Relaxed surfaces of NiZn3 (P63/mmc)

Miller indices refer to the conventional cell with roughly a = 5.2 Å, c = 4.3 Å. A slab's termination, or an adsorbate's site, needn't be the most stable one. Unless it was free, the lattice is the bulk crystal's, which may come from another functional.

A (10-10) slab (6 Ni and 18 Zn atoms), relaxed in r2SCAN:
24
Lattice="4.2238 0 0 0 5.2433 0 0 0 26.0545" pbc="T T F"
Zn 3.168 1.354 7.057
Zn 3.168 3.889 7.057
Zn 1.056 0 7.575
Ni 1.056 2.622 7.796
Ni 3.168 0 9.267
Zn 3.168 2.622 9.268
Zn 1.056 1.259 9.95
Zn 1.056 3.984 9.95
Zn 3.168 1.276 11.544
Zn 3.168 3.967 11.544
Ni 1.056 0 12.263
Zn 1.056 2.622 12.286
Zn 3.168 0 13.768
Ni 3.168 2.622 13.792
Zn 1.056 1.346 14.511
Zn 1.056 3.898 14.511
Zn 3.168 1.363 16.104
Zn 3.168 3.88 16.104
Zn 1.056 0 16.787
Ni 1.056 2.622 16.787
Ni 3.168 0 18.258
Zn 3.168 2.622 18.479
Zn 1.056 1.267 18.998
Zn 1.056 3.976 18.998

A (0001) slab (6 Ni and 18 Zn atoms), relaxed in r2SCAN:
24
Lattice="5.2433 0 0 -2.6216 4.5408 0 0 0 24.5396" pbc="T T F"
Zn 1.303 0.752 6.876
Zn 3.941 0.752 6.876
Zn 2.622 3.037 6.876
Ni 0 3.027 7.12
Ni 2.622 1.514 9.025
Zn 0 1.533 9.107
Zn -1.294 3.774 9.107
Zn 1.294 3.774 9.107
Zn 1.343 0.776 11.208
Zn 3.9 0.776 11.208
Ni 0 3.027 11.203
Zn 2.622 2.99 11.208
Ni 2.622 1.514 13.337
Zn 0 1.551 13.331
Zn -1.278 3.765 13.331
Zn 1.278 3.765 13.331
Zn 1.328 0.767 15.433
Zn 3.915 0.767 15.433
Zn 2.622 3.007 15.433
Ni 0 3.027 15.515
Ni 2.622 1.514 17.42
Zn 0 1.504 17.664
Zn -1.319 3.789 17.664
Zn 1.319 3.789 17.664

A (11-20) slab (8 Ni and 24 Zn atoms), relaxed in r2SCAN:
32
Lattice="4.2238 0 0 0 9.0816 0 0 0 24.407" pbc="T T F"
Zn 1.056 3.85 7.145
Zn 3.168 5.231 7.145
Zn 1.056 1.631 8.277
Zn 3.168 7.45 8.277
Ni 3.168 3.069 8.393
Ni 1.056 6.013 8.393
Zn 3.168 0.756 9.429
Zn 1.056 8.326 9.429
Zn 1.056 3.79 9.698
Zn 3.168 5.292 9.698
Ni 1.056 1.523 10.842
Ni 3.168 7.559 10.842
Zn 3.168 2.952 10.962
Zn 1.056 6.129 10.962
Zn 3.168 0.727 12.069
Zn 1.056 8.354 12.069
Zn 1.056 3.814 12.338
Zn 3.168 5.268 12.338
Zn 1.056 1.588 13.445
Zn 3.168 7.493 13.445
Ni 3.168 3.018 13.565
Ni 1.056 6.064 13.565
Zn 3.168 0.751 14.709
Zn 1.056 8.331 14.709
Zn 1.056 3.785 14.978
Zn 3.168 5.297 14.978
Ni 1.056 1.472 16.014
Ni 3.168 7.609 16.014
Zn 3.168 2.91 16.13
Zn 1.056 6.172 16.13
Zn 3.168 0.691 17.262
Zn 1.056 8.391 17.262

A (21-30) slab (12 Ni and 36 Zn atoms), relaxed in r2SCAN:
48
Lattice="4.2238 0 0 0 13.8724 0 0 0 25.3698" pbc="T T F"
Zn 3.168 9.955 7.208
Zn 1.056 8.601 7.442
Zn 3.168 12.346 7.938
Ni 1.056 10.954 8.288
Zn 3.168 0.966 8.75
Ni 3.168 8.042 8.821
Zn 1.056 6.602 8.938
Zn 1.056 13.429 8.864
Zn 3.168 3.335 9.51
Zn 3.168 10.463 9.704
Ni 1.056 1.921 9.853
Zn 1.056 8.973 9.962
Zn 3.168 5.91 10.217
Zn 1.056 4.422 10.449
Ni 3.168 12.872 10.491
Zn 1.056 11.487 10.785
Zn 3.168 1.449 11.261
Zn 3.168 8.376 11.351
Ni 1.056 6.926 11.474
Zn 1.056 13.853 11.518
Ni 3.168 3.924 12.003
Zn 1.056 2.541 12.325
Zn 3.168 10.926 12.312
Zn 1.056 9.476 12.558
Zn 3.168 6.378 12.811
Zn 3.168 13.313 13.045
Zn 1.056 4.928 13.057
Ni 1.056 11.93 13.367
Zn 3.168 2.001 13.852
Ni 3.168 8.929 13.896
Zn 1.056 7.478 14.019
Zn 1.056 0.533 14.109
Zn 3.168 4.367 14.585
Ni 1.056 2.982 14.878
Zn 3.168 11.432 14.92
Zn 1.056 9.944 15.153
Zn 3.168 6.881 15.408
Ni 3.168 0.061 15.517
Zn 1.056 5.391 15.666
Zn 1.056 12.519 15.859
Zn 3.168 9.252 16.432
Zn 3.168 2.426 16.505
Ni 1.056 7.812 16.549
Zn 1.056 1.016 16.619
Ni 3.168 4.901 17.082
Zn 1.056 3.508 17.432
Zn 3.168 7.253 17.927
Zn 1.056 5.899 18.162
